Relaxed structures: P-3m1 MgCl2(0001) on P-3m1 La2O2S(01-11)

11 cells of MgCl2(0001) on 4 of La2O2S(01-11), with [14-50] along [10-1-1]; the film is strained by +3.9% and −2.9% in the plane and −0.1% along its normal. The learned potential PET-MAD placed the film on the substrate, for up to three pairs of terminations. DFT then relaxed up to 6 Å on each side of the interface, with the rest of the substrate held and the rest of the film rigid, and the same atoms of each slab alone.

The interface (88 Cl, 48 La, 44 Mg, 48 O and 24 S atoms), relaxed in r2SCAN+rVV10:
252
Lattice="6.0636 7.7653 0 -10.106 7.7653 0 0 0 53.76" pbc="T T F"
O -4.046 3.503 6.988
O -0.003 3.503 6.988
O -6.067 11.268 6.988
O -2.024 11.268 6.988
La -2.027 2.421 7.521
La -8.09 10.186 7.521
La -4.048 10.186 7.521
La -0.005 10.186 7.521
S -0.003 0.064 7.571
S -6.066 7.829 7.571
S -2.024 7.83 7.571
S 2.019 7.83 7.571
La -4.045 5.593 7.937
La -0.002 5.593 7.937
La 4.04 5.593 7.937
La -2.024 13.358 7.937
O -2.022 4.558 8.688
O 2.02 4.558 8.688
O -4.043 12.323 8.688
O -0.001 12.323 8.688
O -2.023 1.907 9.86
O -8.086 9.672 9.86
O -4.044 9.672 9.86
O -0.002 9.672 9.86
La -0.003 0.809 10.59
La -6.067 8.575 10.59
La -2.024 8.575 10.59
La 2.018 8.575 10.59
S -8.087 6.313 10.799
S -4.045 6.313 10.799
S -0.003 6.313 10.799
S 4.04 6.313 10.799
La -2.022 4.046 10.987
La 2.02 4.046 10.987
La -4.043 11.811 10.987
La -0.001 11.811 10.987
O 0 2.962 11.698
O -6.064 10.727 11.698
O -2.021 10.727 11.698
O 2.021 10.727 11.698
O 0 0.321 12.979
O -6.064 8.086 12.979
O -2.021 8.086 12.979
O 2.021 8.086 12.979
La -8.085 6.994 13.734
La -4.042 6.994 13.734
La 0 6.994 13.734
La 4.042 6.994 13.734
S -6.064 4.735 13.901
S -2.021 4.735 13.901
S 2.021 4.735 13.901
S -4.042 12.5 13.901
La 0 2.476 14.067
La -6.064 10.241 14.067
La -2.021 10.241 14.067
La 2.021 10.241 14.067
O -8.085 9.149 14.823
O -4.042 9.149 14.823
O 0 9.149 14.823
O 4.042 9.149 14.823
O -8.085 6.508 16.104
O -4.042 6.508 16.104
O 0 6.508 16.104
O 4.042 6.508 16.104
La -6.064 5.415 16.859
La -2.021 5.416 16.859
La 2.021 5.416 16.859
La -4.042 13.181 16.859
S -4.042 3.157 17.026
S 0 3.157 17.026
S -6.064 10.922 17.026
S -2.021 10.922 17.026
La -8.085 8.663 17.192
La -4.042 8.663 17.192
La 0 8.663 17.192
La 4.042 8.663 17.192
O -6.064 7.571 17.948
O -2.021 7.571 17.948
O 2.021 7.571 17.948
O -4.042 15.336 17.948
O -6.062 4.942 19.227
O -2.016 4.943 19.227
O 2.026 4.945 19.231
O -4.041 12.71 19.23
La -4.04 3.841 19.947
La -2.018 11.609 19.95
La 0.004 3.843 19.951
La -6.06 11.611 19.953
S -2.017 1.582 20.145
S -4.04 9.35 20.147
S 0.002 9.346 20.144
S -8.08 9.351 20.148
La -6.06 7.085 20.344
La -2.018 7.084 20.345
La 2.025 7.086 20.348
La -4.038 14.852 20.347
O -4.038 5.984 21.079
O 0.004 5.987 21.088
O 4.046 5.989 21.095
O -2.017 13.751 21.087
O -4.042 3.303 22.259
O 0.007 3.312 22.267
O -6.056 11.079 22.27
O -2.019 11.07 22.263
La -2.02 2.263 23.018
La -8.081 10.042 23.018
La -4.036 10.038 23.013
La 0.004 10.025 23.015
S 0.014 0.053 23.342
S -6.043 7.807 23.339
La -4.041 5.44 23.405
La -0.001 5.447 23.414
La 4.048 5.454 23.42
S -2.01 7.794 23.357
S 2.026 7.805 23.365
La -2.013 13.211 23.413
O -2.026 4.359 23.962
O 2.028 4.382 23.967
O 0.001 12.128 23.956
O -4.031 12.153 23.959
Cl -2.319 2.053 26.657
Cl 1.155 2.717 26.702
Cl -4.501 4.95 26.722
Cl -1.005 5.641 26.707
Cl 2.472 6.289 26.716
Cl -3.281 8.449 26.724
Cl 0.237 9.163 26.656
Cl -5.479 11.212 26.723
Cl -1.963 11.976 26.723
Cl -6.768 7.697 26.78
Cl -4.17 14.731 26.76
Mg -0.746 3.481 28.032
Mg 1.834 10.558 28.02
Mg 2.726 4.173 28.068
Mg -6.446 5.617 28.112
Mg -2.935 6.345 28.083
Mg 0.558 7.033 28.052
Mg 4.028 7.701 28.075
Mg -8.67 8.396 28.128
Mg -5.181 9.123 28.117
Mg -1.672 9.851 28.053
Mg -3.891 12.649 28.097
Cl -0.488 1.38 29.443
Cl -2.644 4.196 29.404
Cl 0.82 4.896 29.422
Cl -1.349 7.753 29.427
Cl 2.113 8.457 29.409
Cl -0.065 11.254 29.418
Cl 4.299 5.586 29.463
Cl -4.845 7.018 29.479
Cl -7.094 9.845 29.474
Cl -3.574 10.551 29.454
Cl -2.302 14.051 29.495
Cl -2.453 2.124 32.53
Cl 1.039 2.83 32.53
Cl -4.657 4.948 32.53
Cl -1.166 5.654 32.53
Cl 2.325 6.36 32.53
Cl -6.862 7.772 32.53
Cl -3.371 8.478 32.53
Cl 0.12 9.184 32.53
Cl -5.576 11.301 32.53
Cl -2.085 12.007 32.53
Cl -4.29 14.831 32.53
Mg -0.87 3.539 33.892
Mg 2.622 4.245 33.892
Mg -6.566 5.657 33.892
Mg -3.074 6.363 33.892
Mg 0.417 7.068 33.892
Mg 3.908 7.774 33.892
Mg -8.771 8.48 33.892
Mg -5.279 9.186 33.892
Mg -1.788 9.892 33.892
Mg 1.703 10.598 33.892
Mg -3.993 12.716 33.892
Cl -0.572 1.425 35.252
Cl -2.777 4.248 35.252
Cl 0.714 4.954 35.252
Cl 4.205 5.66 35.252
Cl -4.982 7.072 35.252
Cl -1.491 7.778 35.252
Cl 2 8.484 35.252
Cl -7.187 9.896 35.252
Cl -3.696 10.602 35.252
Cl -0.205 11.308 35.252
Cl -2.41 14.131 35.252
Cl -2.453 2.124 38.369
Cl 1.039 2.83 38.369
Cl -4.657 4.948 38.369
Cl -1.166 5.654 38.369
Cl 2.325 6.36 38.369
Cl -6.862 7.772 38.369
Cl -3.371 8.478 38.369
Cl 0.12 9.184 38.369
Cl -5.576 11.301 38.369
Cl -2.085 12.007 38.369
Cl -4.29 14.831 38.369
Mg -0.87 3.539 39.73
Mg 2.622 4.245 39.73
Mg -6.566 5.657 39.73
Mg -3.074 6.363 39.73
Mg 0.417 7.068 39.73
Mg 3.908 7.774 39.73
Mg -8.771 8.48 39.73
Mg -5.279 9.186 39.73
Mg -1.788 9.892 39.73
Mg 1.703 10.598 39.73
Mg -3.993 12.716 39.73
Cl -0.572 1.425 41.091
Cl -2.777 4.248 41.091
Cl 0.714 4.954 41.091
Cl 4.205 5.66 41.091
Cl -4.982 7.072 41.091
Cl -1.491 7.778 41.091
Cl 2 8.484 41.091
Cl -7.187 9.896 41.091
Cl -3.696 10.602 41.091
Cl -0.205 11.308 41.091
Cl -2.41 14.131 41.091
Cl -2.545 2.168 44.165
Cl 0.946 2.874 44.165
Cl -4.75 4.992 44.165
Cl -1.259 5.698 44.165
Cl 2.232 6.404 44.165
Cl -6.955 7.816 44.165
Cl -3.464 8.522 44.165
Cl 0.027 9.228 44.165
Cl -5.669 11.345 44.165
Cl -2.178 12.051 44.165
Cl -4.383 14.875 44.165
Mg -0.965 3.584 45.525
Mg 2.526 4.29 45.525
Mg -6.661 5.702 45.525
Mg -3.17 6.408 45.525
Mg 0.321 7.114 45.525
Mg 3.812 7.82 45.525
Mg -8.866 8.526 45.525
Mg -5.375 9.232 45.525
Mg -1.884 9.938 45.525
Mg 1.607 10.644 45.525
Mg -4.089 12.761 45.525
Cl -0.672 1.472 46.893
Cl -2.877 4.296 46.893
Cl 0.614 5.002 46.893
Cl 4.105 5.708 46.893
Cl -5.082 7.12 46.893
Cl -1.591 7.826 46.893
Cl 1.9 8.532 46.893
Cl -7.287 9.944 46.893
Cl -3.796 10.65 46.893
Cl -0.305 11.355 46.893
Cl -2.51 14.179 46.893

The strained slab of P-3m1 MgCl2(0001) alone (88 Cl and 44 Mg atoms), relaxed in r2SCAN+rVV10:
132
Lattice="6.0636 7.7653 0 -10.106 7.7653 0 0 0 33.6" pbc="T T F"
Cl -2.322 2.094 6.713
Cl 1.171 2.799 6.713
Cl -4.525 4.92 6.712
Cl -1.034 5.625 6.713
Cl 2.457 6.33 6.714
Cl -6.731 7.743 6.712
Cl -3.241 8.45 6.711
Cl 0.251 9.155 6.712
Cl -5.443 11.27 6.712
Cl -1.952 11.977 6.711
Cl -4.157 14.8 6.712
Mg -0.742 3.513 8.082
Mg 2.75 4.218 8.083
Mg -6.437 5.631 8.082
Mg -2.946 6.339 8.083
Mg 0.545 7.044 8.083
Mg 4.037 7.748 8.084
Mg -8.642 8.453 8.084
Mg -5.151 9.161 8.084
Mg -1.661 9.867 8.082
Mg 1.83 10.574 8.082
Mg -3.864 12.69 8.082
Cl -0.447 1.399 9.445
Cl -2.652 4.224 9.443
Cl 0.838 4.93 9.442
Cl 4.33 5.634 9.443
Cl -4.858 7.047 9.444
Cl -1.366 7.753 9.445
Cl 2.126 8.459 9.443
Cl -7.063 9.869 9.444
Cl -3.571 10.575 9.444
Cl -0.082 11.283 9.445
Cl -2.285 14.105 9.444
Cl -2.442 2.149 12.526
Cl 1.05 2.855 12.526
Cl -4.647 4.973 12.526
Cl -1.155 5.679 12.526
Cl 2.336 6.385 12.526
Cl -6.851 7.796 12.526
Cl -3.36 8.502 12.526
Cl 0.131 9.208 12.526
Cl -5.565 11.326 12.526
Cl -2.074 12.032 12.526
Cl -4.279 14.856 12.526
Mg -0.859 3.563 13.888
Mg 2.633 4.269 13.888
Mg -6.555 5.681 13.888
Mg -3.063 6.387 13.888
Mg 0.428 7.093 13.888
Mg 3.919 7.799 13.888
Mg -8.76 8.505 13.888
Mg -5.269 9.211 13.888
Mg -1.777 9.917 13.888
Mg 1.714 10.623 13.888
Mg -3.982 12.741 13.888
Cl -0.561 1.449 15.248
Cl -2.766 4.273 15.248
Cl 0.725 4.979 15.248
Cl 4.216 5.685 15.248
Cl -4.971 7.097 15.248
Cl -1.48 7.803 15.248
Cl 2.011 8.508 15.248
Cl -7.176 9.92 15.248
Cl -3.685 10.626 15.248
Cl -0.194 11.332 15.248
Cl -2.399 14.156 15.248
Cl -2.442 2.149 18.365
Cl 1.05 2.855 18.365
Cl -4.647 4.973 18.365
Cl -1.155 5.679 18.365
Cl 2.336 6.385 18.365
Cl -6.851 7.796 18.365
Cl -3.36 8.502 18.365
Cl 0.131 9.208 18.365
Cl -5.565 11.326 18.365
Cl -2.074 12.032 18.365
Cl -4.279 14.856 18.365
Mg -0.859 3.563 19.727
Mg 2.633 4.269 19.727
Mg -6.555 5.681 19.727
Mg -3.063 6.387 19.727
Mg 0.428 7.093 19.727
Mg 3.919 7.799 19.727
Mg -8.76 8.505 19.727
Mg -5.269 9.211 19.727
Mg -1.777 9.917 19.727
Mg 1.714 10.623 19.727
Mg -3.982 12.741 19.727
Cl -0.561 1.449 21.087
Cl -2.766 4.273 21.087
Cl 0.725 4.979 21.087
Cl 4.216 5.685 21.087
Cl -4.971 7.097 21.087
Cl -1.48 7.803 21.087
Cl 2.011 8.508 21.087
Cl -7.176 9.92 21.087
Cl -3.685 10.626 21.087
Cl -0.194 11.332 21.087
Cl -2.399 14.156 21.087
Cl -2.534 2.193 24.161
Cl 0.957 2.899 24.161
Cl -4.739 5.017 24.161
Cl -1.248 5.723 24.161
Cl 2.243 6.429 24.161
Cl -6.944 7.84 24.161
Cl -3.453 8.546 24.161
Cl 0.038 9.252 24.161
Cl -5.658 11.37 24.161
Cl -2.167 12.076 24.161
Cl -4.372 14.9 24.161
Mg -0.954 3.609 25.521
Mg 2.537 4.315 25.521
Mg -6.65 5.727 25.521
Mg -3.159 6.433 25.521
Mg 0.332 7.139 25.521
Mg 3.823 7.845 25.521
Mg -8.855 8.551 25.521
Mg -5.364 9.257 25.521
Mg -1.873 9.963 25.521
Mg 1.618 10.668 25.521
Mg -4.078 12.786 25.521
Cl -0.661 1.497 26.889
Cl -2.866 4.321 26.889
Cl 0.625 5.027 26.889
Cl 4.116 5.733 26.889
Cl -5.071 7.145 26.889
Cl -1.58 7.851 26.889
Cl 1.911 8.556 26.889
Cl -7.276 9.968 26.889
Cl -3.785 10.674 26.889
Cl -0.294 11.38 26.889
Cl -2.499 14.204 26.889
